Relaxed structures: amorphous P0.7Mg0.3O2.05 on GaN

The learned potential PET-MAD made the insulator by melting and quenching. DFT then relaxed each cell, the stacks only partly.

A periodic stack with two interfaces, and hydrogen caps where the channel is cut (Ga120H18Mg12N120O91P28), relaxed in r2SCAN:
389
Lattice="9.5674 5.5237 0 -9.5674 5.5237 0 0 0 47.9125" pbc="T T T"
Ga -3.144 5.522 0.011
Ga 6.337 5.507 0.029
Ga 4.662 8.302 0.028
Ga -1.684 2.752 0.079
Ga 3.175 5.514 0.076
Ga -1.56 8.297 0.073
Ga -0.006 11.005 0.057
Ga 1.592 2.715 0.252
N -0.039 1.824 0.598
N -7.935 4.614 0.597
N 1.562 4.569 0.603
N 4.751 4.566 0.646
N -6.36 7.33 0.577
N 6.28 7.34 0.65
N -3.175 7.374 0.617
N 0.067 7.364 0.573
N -4.703 4.619 0.678
N -1.587 4.579 0.691
N 7.941 4.626 0.691
N 3.149 7.284 0.747
Ga 0.025 7.37 2.548
Ga -0.018 1.832 2.624
Ga -7.955 4.593 2.561
Ga -4.771 4.607 2.601
Ga -1.598 4.607 2.617
Ga 1.589 4.617 2.615
Ga 4.78 4.599 2.598
Ga 7.963 4.606 2.622
Ga -6.356 7.348 2.584
Ga -3.188 7.365 2.586
Ga 3.178 7.364 2.633
Ga 6.349 7.359 2.6
N 0 0 3.237
N -4.784 2.762 3.237
N -1.595 2.762 3.237
N 1.595 2.762 3.237
N 4.784 2.762 3.237
N -6.378 5.524 3.237
N -3.189 5.524 3.237
N 0 5.524 3.237
N 3.189 5.524 3.237
N 6.378 5.524 3.237
N -1.595 8.286 3.237
N 1.595 8.286 3.237
Ga 0 0 5.194
Ga -4.784 2.762 5.194
Ga -1.595 2.762 5.194
Ga 1.595 2.762 5.194
Ga 4.784 2.762 5.194
Ga -6.378 5.524 5.194
Ga -3.189 5.524 5.194
Ga 0 5.524 5.194
Ga 3.189 5.524 5.194
Ga 6.378 5.524 5.194
Ga -1.595 8.286 5.194
Ga 1.595 8.286 5.194
N -3.189 1.841 5.835
N 0 1.841 5.835
N 3.189 1.841 5.835
N -7.973 4.603 5.835
N -4.784 4.603 5.835
N -1.595 4.603 5.835
N 1.595 4.603 5.835
N 4.784 4.603 5.835
N 7.973 4.603 5.835
N -3.189 7.365 5.835
N 0 7.365 5.835
N 3.189 7.365 5.835
Ga -3.189 1.841 7.792
Ga 0 1.841 7.792
Ga 3.189 1.841 7.792
Ga -7.973 4.603 7.792
Ga -4.784 4.603 7.792
Ga -1.595 4.603 7.792
Ga 1.595 4.603 7.792
Ga 4.784 4.603 7.792
Ga 7.973 4.603 7.792
Ga -3.189 7.365 7.792
Ga 0 7.365 7.792
Ga 3.189 7.365 7.792
N 0 0 8.432
N -4.784 2.762 8.432
N -1.595 2.762 8.432
N 1.595 2.762 8.432
N 4.784 2.762 8.432
N -6.378 5.524 8.432
N -3.189 5.524 8.432
N 0 5.524 8.432
N 3.189 5.524 8.432
N 6.378 5.524 8.432
N -1.595 8.286 8.432
N 1.595 8.286 8.432
Ga 0 0 10.389
Ga -4.784 2.762 10.389
Ga -1.595 2.762 10.389
Ga 1.595 2.762 10.389
Ga 4.784 2.762 10.389
Ga -6.378 5.524 10.389
Ga -3.189 5.524 10.389
Ga 0 5.524 10.389
Ga 3.189 5.524 10.389
Ga 6.378 5.524 10.389
Ga -1.595 8.286 10.389
Ga 1.595 8.286 10.389
N -3.189 1.841 11.029
N 0 1.841 11.029
N 3.189 1.841 11.029
N -7.973 4.603 11.029
N -4.784 4.603 11.029
N -1.595 4.603 11.029
N 1.595 4.603 11.029
N 4.784 4.603 11.029
N 7.973 4.603 11.029
N -3.189 7.365 11.029
N 0 7.365 11.029
N 3.189 7.365 11.029
H -3.189 1.841 12.049
H 0 1.841 12.049
H 3.189 1.841 12.049
H -7.973 4.603 12.049
H -1.595 4.603 12.049
H 4.784 4.603 12.049
H -3.189 7.365 12.049
H 0 7.365 12.049
H 3.189 7.365 12.049
H -3.189 1.841 16.009
H 0 1.841 16.009
H 3.189 1.841 16.009
H -7.973 4.603 16.009
H -1.595 4.603 16.009
H 4.784 4.603 16.009
H -3.189 7.365 16.009
H 0 7.365 16.009
H 3.189 7.365 16.009
N -3.189 1.841 17.029
N 0 1.841 17.029
N 3.189 1.841 17.029
N -7.973 4.603 17.029
N -4.784 4.603 17.029
N -1.595 4.603 17.029
N 1.595 4.603 17.029
N 4.784 4.603 17.029
N 7.973 4.603 17.029
N -3.189 7.365 17.029
N 0 7.365 17.029
N 3.189 7.365 17.029
Ga 0 0 17.669
Ga -4.784 2.762 17.669
Ga -1.595 2.762 17.669
Ga 1.595 2.762 17.669
Ga 4.784 2.762 17.669
Ga -6.378 5.524 17.669
Ga -3.189 5.524 17.669
Ga 0 5.524 17.669
Ga 3.189 5.524 17.669
Ga 6.378 5.524 17.669
Ga -1.595 8.286 17.669
Ga 1.595 8.286 17.669
N 0 0 19.626
N -4.784 2.762 19.626
N -1.595 2.762 19.626
N 1.595 2.762 19.626
N 4.784 2.762 19.626
N -6.378 5.524 19.626
N -3.189 5.524 19.626
N 0 5.524 19.626
N 3.189 5.524 19.626
N 6.378 5.524 19.626
N -1.595 8.286 19.626
N 1.595 8.286 19.626
Ga -3.189 1.841 20.266
Ga 0 1.841 20.266
Ga 3.189 1.841 20.266
Ga -7.973 4.603 20.266
Ga -4.784 4.603 20.266
Ga -1.595 4.603 20.266
Ga 1.595 4.603 20.266
Ga 4.784 4.603 20.266
Ga 7.973 4.603 20.266
Ga -3.189 7.365 20.266
Ga 0 7.365 20.266
Ga 3.189 7.365 20.266
N -3.189 1.841 22.223
N 0 1.841 22.223
N 3.189 1.841 22.223
N -7.973 4.603 22.223
N -4.784 4.603 22.223
N -1.595 4.603 22.223
N 1.595 4.603 22.223
N 4.784 4.603 22.223
N 7.973 4.603 22.223
N -3.189 7.365 22.223
N 0 7.365 22.223
N 3.189 7.365 22.223
Ga 0 0 22.863
Ga -4.784 2.762 22.863
Ga -1.595 2.762 22.863
Ga 1.595 2.762 22.863
Ga 4.784 2.762 22.863
Ga -6.378 5.524 22.863
Ga -3.189 5.524 22.863
Ga 0 5.524 22.863
Ga 3.189 5.524 22.863
Ga 6.378 5.524 22.863
Ga -1.595 8.286 22.863
Ga 1.595 8.286 22.863
N 0 0 24.82
N -4.784 2.762 24.82
N -1.595 2.762 24.82
N 1.595 2.762 24.82
N 4.784 2.762 24.82
N -6.378 5.524 24.82
N -3.189 5.524 24.82
N 0 5.524 24.82
N 3.189 5.524 24.82
N 6.378 5.524 24.82
N -1.595 8.286 24.82
N 1.595 8.286 24.82
Ga -3.202 7.366 25.44
Ga 0.002 1.847 25.52
Ga -3.165 1.855 25.491
Ga 3.168 1.855 25.49
Ga -7.972 4.603 25.454
Ga -4.783 4.603 25.474
Ga -1.596 4.611 25.494
Ga 1.608 4.599 25.478
Ga 4.788 4.611 25.491
Ga 7.967 4.604 25.467
Ga 0.009 7.354 25.454
Ga 3.195 7.362 25.462
N -3.096 1.899 27.412
N 3.128 1.881 27.412
N -4.797 4.612 27.447
N 1.705 4.626 27.38
N -1.634 4.706 27.422
N -3.247 7.403 27.371
N 0.019 7.362 27.366
N 3.236 7.375 27.401
N -1.611 10.102 27.442
N 1.596 10.117 27.389
N 0.003 1.797 27.49
N 4.838 4.639 27.482
Ga -1.594 8.227 27.929
Ga -4.729 2.757 28.011
Ga 4.732 2.778 28.009
Ga -6.403 5.546 28.002
Ga -3.227 5.581 28.018
Ga 1.612 8.24 28.023
Ga 0.005 10.999 27.999
Ga 3.236 5.556 28.06
Ga 6.428 5.601 28.067
Ga -1.437 2.925 28.244
Ga 0.103 5.469 28.153
Ga 1.476 2.872 28.267
O 0.036 3.884 29.274
O 0.957 6.505 29.615
O 2.372 8.868 29.647
O -1.577 7.715 29.718
O 5.114 8.021 29.849
O -0.05 10.418 29.831
O 4.514 2.608 29.897
O -6.17 5.837 29.852
O -3.284 5.882 29.909
O 3.245 5.652 29.959
O 6.501 5.904 29.957
O 2.006 2.372 30.086
O -1.96 2.646 30.092
P -6.213 7.263 30.391
P 6.346 7.352 30.474
P -2.196 6.67 30.631
P 1.936 6 30.689
P 2.508 8.8 31.137
Mg -0.294 4.065 31.233
P -0.003 10.323 31.323
O -1.27 5.791 31.381
O 1.444 4.958 31.623
O 2.171 7.332 31.613
O -5.816 3.737 31.744
O -2.882 7.669 31.776
O -0.855 9.055 31.81
O 1.403 9.782 31.786
O -6.127 7.152 31.977
O 6.246 7.438 32.018
O -0.414 0.48 32.081
P -2.207 8.808 32.568
O 6.572 4.527 32.707
Mg -4.235 3.634 32.761
O -4.191 5.659 32.812
O -0.879 3.57 33.106
Mg 7.529 6.207 33.212
P -5.247 6.635 33.197
O -4.892 7.839 34.006
O -1.775 8.243 33.979
O -6.337 5.8 34.05
P -1.453 3.302 34.443
O -5.32 3.433 34.398
O -2.084 1.97 34.655
O -2.605 4.396 34.724
O -0.903 10.519 34.711
P -5.912 4.625 35.058
P -1.675 9.321 35.239
Mg 4.644 3.452 35.604
O -0.388 3.606 35.59
O 6.49 4.052 35.681
O -4.672 5.341 35.848
O -7.105 4.446 35.921
O 3.268 4.866 36.027
P -3.223 4.772 36.175
O -0.758 8.703 36.303
Mg 0.618 10.499 36.291
O 0.298 1.366 36.551
O -2.369 5.855 36.725
P 0.121 2.797 36.88
O 1.035 5.937 36.927
O -3.37 3.527 36.988
P 2.113 4.942 36.961
O 1.56 3.433 37.077
O -5.082 7.96 37.251
Mg -1.269 7.255 37.565
O -0.71 3.156 38.071
O -8.223 5.06 38.305
O 2.79 5.102 38.494
Mg -2.55 3.001 38.64
P -4.373 7.768 38.561
O -2.882 7.838 38.552
O -0.265 8 39.135
O 4.842 3.805 39.35
O -5.007 6.795 39.503
P -7.709 4.893 39.65
O -6.299 4.22 39.748
P 3.472 4.379 39.653
O 7.074 6.896 39.683
O -1.47 10.156 39.765
O 2.49 3.104 39.889
O -3.764 4.05 39.852
P -0.546 8.944 40.231
O -7.556 6.25 40.467
P -4.997 3.954 40.644
O 0.924 9.619 40.604
P 7.572 5.892 40.665
O 3.465 5.224 40.884
P 2.32 2.109 41.056
O 4.33 8.233 41.434
O -0.843 0.676 41.595
O 6.419 5.462 41.635
O -1.01 8.485 41.561
O -5.114 5.131 41.748
Mg 4.664 6.38 41.851
O -5.897 7.53 41.878
O 1.284 2.572 41.99
O -3.378 7.059 41.994
P -4.718 6.542 42.253
Mg -1.972 7.959 43.099
Mg 7.862 5.476 43.238
O -4.875 6.423 43.82
Mg 1.29 3.043 43.853
O 3.272 6.969 43.933
O -2.364 1.683 43.952
O -0.474 9.522 44.027
O 6.537 3.893 44.066
O 1.895 4.848 44.076
O -6.859 4.963 44.202
O -1.369 6.534 44.201
O -1.845 4.14 44.336
O 4.375 4.834 44.313
P 3.019 5.639 44.638
O 2.586 1.94 44.706
P -6.196 6.197 44.752
Mg 2.782 8.667 44.812
O -0.147 2.415 44.939
P -1.632 2.626 44.856
P 5.588 4.251 45.178
P -1.57 5.466 45.205
P -0.253 9.348 45.506
O 1.023 8.498 45.828
O 5.051 3.096 46.017
O -0.318 5.22 46.079
O 6.112 5.381 46.076
O -2.799 5.66 46.103
O -0.079 10.751 46.143
O 2.957 5.814 46.159
O -5.609 6.004 46.154
O -1.437 8.61 46.171
O -2.266 2.646 46.258
O 3.451 8.853 46.634
Ga 1.763 8.325 47.715
Ga -6.282 5.384 47.778
Ga -0.036 5.513 47.903
Ga -4.762 8.272 47.858

A periodic stack with two interfaces, and hydrogen caps where the channel is cut (Ga120H18Mg12N120O91P28), relaxed in r2SCAN:
389
Lattice="9.5674 5.5237 0 -9.5674 5.5237 0 0 0 47.9652" pbc="T T T"
Ga 4.539 2.822 0.011
Ga -1.404 2.866 0.036
Ga 0.014 5.363 0.013
Ga -0.034 0.039 0.078
Ga -1.564 8.257 0.058
Ga -3.261 5.566 0.154
N -3.079 1.839 0.487
N 0.072 7.31 0.466
N -4.783 4.521 0.633
N 4.767 4.658 0.629
N -6.43 7.161 0.639
N 3.249 7.341 0.62
N -3.275 7.446 0.584
N 0.076 1.85 0.702
N -1.673 4.677 0.718
N -1.6 10.1 0.655
N 1.465 10.088 0.724
N 1.614 4.605 0.757
Ga -3.175 1.845 2.527
Ga 0.029 7.357 2.525
Ga 0.019 1.844 2.615
Ga -4.793 4.585 2.592
Ga -1.6 4.611 2.639
Ga 1.602 4.601 2.643
Ga 4.777 4.618 2.587
Ga 7.973 4.606 2.602
Ga -6.395 7.33 2.576
Ga -3.207 7.386 2.58
Ga 3.197 7.363 2.562
Ga 1.576 10.123 2.623
N 0 0 3.237
N -4.784 2.762 3.237
N -1.595 2.762 3.237
N 1.595 2.762 3.237
N 4.784 2.762 3.237
N -6.378 5.524 3.237
N -3.189 5.524 3.237
N 0 5.524 3.237
N 3.189 5.524 3.237
N 6.378 5.524 3.237
N -1.595 8.286 3.237
N 1.595 8.286 3.237
Ga 0 0 5.194
Ga -4.784 2.762 5.194
Ga -1.595 2.762 5.194
Ga 1.595 2.762 5.194
Ga 4.784 2.762 5.194
Ga -6.378 5.524 5.194
Ga -3.189 5.524 5.194
Ga 0 5.524 5.194
Ga 3.189 5.524 5.194
Ga 6.378 5.524 5.194
Ga -1.595 8.286 5.194
Ga 1.595 8.286 5.194
N -3.189 1.841 5.835
N 0 1.841 5.835
N 3.189 1.841 5.835
N -7.973 4.603 5.835
N -4.784 4.603 5.835
N -1.595 4.603 5.835
N 1.595 4.603 5.835
N 4.784 4.603 5.835
N 7.973 4.603 5.835
N -3.189 7.365 5.835
N 0 7.365 5.835
N 3.189 7.365 5.835
Ga -3.189 1.841 7.792
Ga 0 1.841 7.792
Ga 3.189 1.841 7.792
Ga -7.973 4.603 7.792
Ga -4.784 4.603 7.792
Ga -1.595 4.603 7.792
Ga 1.595 4.603 7.792
Ga 4.784 4.603 7.792
Ga 7.973 4.603 7.792
Ga -3.189 7.365 7.792
Ga 0 7.365 7.792
Ga 3.189 7.365 7.792
N 0 0 8.432
N -4.784 2.762 8.432
N -1.595 2.762 8.432
N 1.595 2.762 8.432
N 4.784 2.762 8.432
N -6.378 5.524 8.432
N -3.189 5.524 8.432
N 0 5.524 8.432
N 3.189 5.524 8.432
N 6.378 5.524 8.432
N -1.595 8.286 8.432
N 1.595 8.286 8.432
Ga 0 0 10.389
Ga -4.784 2.762 10.389
Ga -1.595 2.762 10.389
Ga 1.595 2.762 10.389
Ga 4.784 2.762 10.389
Ga -6.378 5.524 10.389
Ga -3.189 5.524 10.389
Ga 0 5.524 10.389
Ga 3.189 5.524 10.389
Ga 6.378 5.524 10.389
Ga -1.595 8.286 10.389
Ga 1.595 8.286 10.389
N -3.189 1.841 11.029
N 0 1.841 11.029
N 3.189 1.841 11.029
N -7.973 4.603 11.029
N -4.784 4.603 11.029
N -1.595 4.603 11.029
N 1.595 4.603 11.029
N 4.784 4.603 11.029
N 7.973 4.603 11.029
N -3.189 7.365 11.029
N 0 7.365 11.029
N 3.189 7.365 11.029
H -3.189 1.841 12.049
H 0 1.841 12.049
H 3.189 1.841 12.049
H -7.973 4.603 12.049
H -1.595 4.603 12.049
H 4.784 4.603 12.049
H -3.189 7.365 12.049
H 0 7.365 12.049
H 3.189 7.365 12.049
H -3.189 1.841 16.009
H 0 1.841 16.009
H 3.189 1.841 16.009
H -7.973 4.603 16.009
H -1.595 4.603 16.009
H 4.784 4.603 16.009
H -3.189 7.365 16.009
H 0 7.365 16.009
H 3.189 7.365 16.009
N -3.189 1.841 17.029
N 0 1.841 17.029
N 3.189 1.841 17.029
N -7.973 4.603 17.029
N -4.784 4.603 17.029
N -1.595 4.603 17.029
N 1.595 4.603 17.029
N 4.784 4.603 17.029
N 7.973 4.603 17.029
N -3.189 7.365 17.029
N 0 7.365 17.029
N 3.189 7.365 17.029
Ga 0 0 17.669
Ga -4.784 2.762 17.669
Ga -1.595 2.762 17.669
Ga 1.595 2.762 17.669
Ga 4.784 2.762 17.669
Ga -6.378 5.524 17.669
Ga -3.189 5.524 17.669
Ga 0 5.524 17.669
Ga 3.189 5.524 17.669
Ga 6.378 5.524 17.669
Ga -1.595 8.286 17.669
Ga 1.595 8.286 17.669
N 0 0 19.626
N -4.784 2.762 19.626
N -1.595 2.762 19.626
N 1.595 2.762 19.626
N 4.784 2.762 19.626
N -6.378 5.524 19.626
N -3.189 5.524 19.626
N 0 5.524 19.626
N 3.189 5.524 19.626
N 6.378 5.524 19.626
N -1.595 8.286 19.626
N 1.595 8.286 19.626
Ga -3.189 1.841 20.266
Ga 0 1.841 20.266
Ga 3.189 1.841 20.266
Ga -7.973 4.603 20.266
Ga -4.784 4.603 20.266
Ga -1.595 4.603 20.266
Ga 1.595 4.603 20.266
Ga 4.784 4.603 20.266
Ga 7.973 4.603 20.266
Ga -3.189 7.365 20.266
Ga 0 7.365 20.266
Ga 3.189 7.365 20.266
N -3.189 1.841 22.223
N 0 1.841 22.223
N 3.189 1.841 22.223
N -7.973 4.603 22.223
N -4.784 4.603 22.223
N -1.595 4.603 22.223
N 1.595 4.603 22.223
N 4.784 4.603 22.223
N 7.973 4.603 22.223
N -3.189 7.365 22.223
N 0 7.365 22.223
N 3.189 7.365 22.223
Ga 0 0 22.863
Ga -4.784 2.762 22.863
Ga -1.595 2.762 22.863
Ga 1.595 2.762 22.863
Ga 4.784 2.762 22.863
Ga -6.378 5.524 22.863
Ga -3.189 5.524 22.863
Ga 0 5.524 22.863
Ga 3.189 5.524 22.863
Ga 6.378 5.524 22.863
Ga -1.595 8.286 22.863
Ga 1.595 8.286 22.863
N 0 0 24.82
N -4.784 2.762 24.82
N -1.595 2.762 24.82
N 1.595 2.762 24.82
N 4.784 2.762 24.82
N -6.378 5.524 24.82
N -3.189 5.524 24.82
N 0 5.524 24.82
N 3.189 5.524 24.82
N 6.378 5.524 24.82
N -1.595 8.286 24.82
N 1.595 8.286 24.82
Ga 0.004 1.84 25.43
Ga 0.001 7.374 25.437
Ga 3.187 1.843 25.457
Ga -7.97 4.604 25.503
Ga -4.784 4.605 25.459
Ga -1.606 4.611 25.459
Ga 1.608 4.605 25.476
Ga 4.784 4.601 25.471
Ga 7.967 4.607 25.506
Ga -3.185 7.369 25.459
Ga 3.185 7.359 25.481
Ga 6.369 7.363 25.477
N 0 1.847 27.342
N 0.006 7.383 27.348
N 3.17 1.853 27.387
N -4.785 4.611 27.377
N -1.625 4.626 27.427
N 4.792 4.589 27.404
N 3.18 7.344 27.427
N -3.166 7.387 27.388
N 6.36 7.367 27.442
N -7.973 4.606 27.517
N 1.62 4.613 27.453
N 7.962 4.621 27.519
Ga -1.605 2.772 27.958
Ga 1.594 2.762 28.013
Ga -0.001 5.53 27.95
Ga -4.784 8.28 28.018
Ga -1.585 8.269 28.049
Ga -0.005 0.041 28.083
Ga -4.801 2.788 28.061
Ga -6.347 5.537 28.078
Ga 3.235 5.517 28.125
Ga 6.329 5.532 28.135
Ga -3.226 5.554 28.066
Ga 1.606 8.258 28.075
O -1.301 2.707 29.782
O -0.025 5.796 29.785
O -4.771 8.011 29.828
O 4.293 8.455 29.783
O -0.051 0.502 29.933
O 1.234 2.684 29.869
O 3.537 5.349 29.935
O 6.038 5.615 29.949
O -3.555 5.815 29.852
O -6.091 5.86 29.862
O -1.272 8.018 29.911
O 1.245 7.99 29.911
P -0.063 1.991 30.296
P -0.022 7.234 30.312
P -4.802 6.565 30.41
P 4.774 5.518 30.866
P -4.846 2.935 31.3
O -3.474 3.391 31.567
O 4.631 6.863 31.651
O -0.176 2.085 31.878
O 4.919 4.458 31.905
O -4.851 6.58 31.904
O -0.055 7.038 31.894
O -5.977 3.587 32.069
O -0.083 4.576 32.338
O 2.167 5.823 32.461
P 0.75 5.92 32.704
P 0.068 3.154 33.002
Mg -5.747 5.261 33.027
O 1.571 3.054 33.346
Mg 5.184 3.942 33.744
O -0.842 2.952 34.132
O 0.312 6.261 34.148
O -6.988 6.41 34.109
O -3.05 8.125 34.38
O -4.718 4.489 34.491
P 2.415 2.302 34.556
O 3.642 3.15 34.684
O 5.928 5.458 34.781
O -3.537 2.415 35.218
P -4.723 3.402 35.476
O -1.552 6.542 35.625
P -0.008 6.177 35.717
P 6.474 6.456 35.719
P -2.657 7.702 35.741
O 1.518 2.489 35.81
O 3.627 8.206 35.894
O -1.644 1.075 35.995
Mg -0.542 2.752 36.104
O 0.076 4.764 36.198
O -3.965 6.628 36.193
O 0.83 7.194 36.388
O -4.099 4.155 36.872
O -2.432 8.565 36.892
O 5.726 6.371 37.134
P -3.946 5.609 37.31
Mg 2.345 3.444 37.406
O 3.943 4.551 37.351
Mg 2.312 8.141 37.382
O -6.957 4.71 37.552
O -2.548 5.68 37.986
P 4.534 5.774 37.965
O -1.147 2.983 38.13
O 2.52 1.685 38.255
O -4.948 5.92 38.439
O 3.611 6.859 38.387
P -6.61 5.814 38.457
O -0.561 6.766 39.044
O 1.227 8.496 38.964
O 1.607 4.15 39.153
O 5.451 5.258 39.238
P -1.91 6.111 39.371
P -1.452 3.131 39.571
P -0.029 8.278 39.69
O -1.212 9.188 39.65
O -1.593 4.713 39.967
O -6.885 5.451 39.992
O -2.586 2.424 40.22
O -2.811 6.935 40.195
O -0.136 2.838 40.455
P 1.142 3.789 40.51
O 4.203 3.937 40.835
P 5.249 5.201 40.773
O -4.869 4.432 41.022
O 2.12 2.701 41.221
O -5.318 6.966 41.168
O 0.133 7.956 41.194
P -5.943 5.418 41.28
O 4.7 6.456 41.337
Mg -1.991 8.354 41.397
O 6.486 4.675 41.505
O 0.951 4.873 41.516
Mg -3.913 2.836 41.726
P 3.61 2.769 41.681
Mg 0.472 6.523 42.398
O -2.6 4.13 42.489
O -6.716 5.361 42.538
O -1.534 6.509 42.531
O 3.803 2.958 43.131
Mg 7.12 5.641 43.24
P -2.139 5.307 43.263
O 5.914 7.09 43.674
O -3.54 6.016 43.807
O -0.89 1.024 43.878
O 4.036 8.627 43.945
O -2.374 9.315 43.934
O 1.431 6.92 44.029
O -1.234 4.939 44.412
Mg -6.74 4.518 44.544
O 1.881 4.501 44.519
O 3.789 6.127 44.5
O 0.965 10.448 44.517
P 4.737 7.449 44.565
P 2.233 5.952 44.846
P 0.205 0.641 44.868
Mg 2.948 2.718 44.89
Mg 0.09 3.638 44.883
O 1.13 1.913 44.952
O -5.631 6.282 45.168
P -4.124 6.391 45.185
O -3.912 7.96 45.412
P -2.663 9.036 45.383
O 5.123 7.617 46.035
O 6.327 4.719 46.113
O -1.541 8.334 46.126
O -3.401 5.591 46.229
O -0.46 0.467 46.272
O 2.118 6.228 46.361
O -6.74 3.937 46.575
O 3.187 3.401 46.706
O -0.104 3.772 46.795
Ga 4.8 8.232 47.835
Ga 1.76 8.352 47.82
Ga 1.648 2.841 47.908
Ga 3.11 5.488 47.933
Ga 6.4 5.463 47.934
Ga -6.462 5.278 47.957
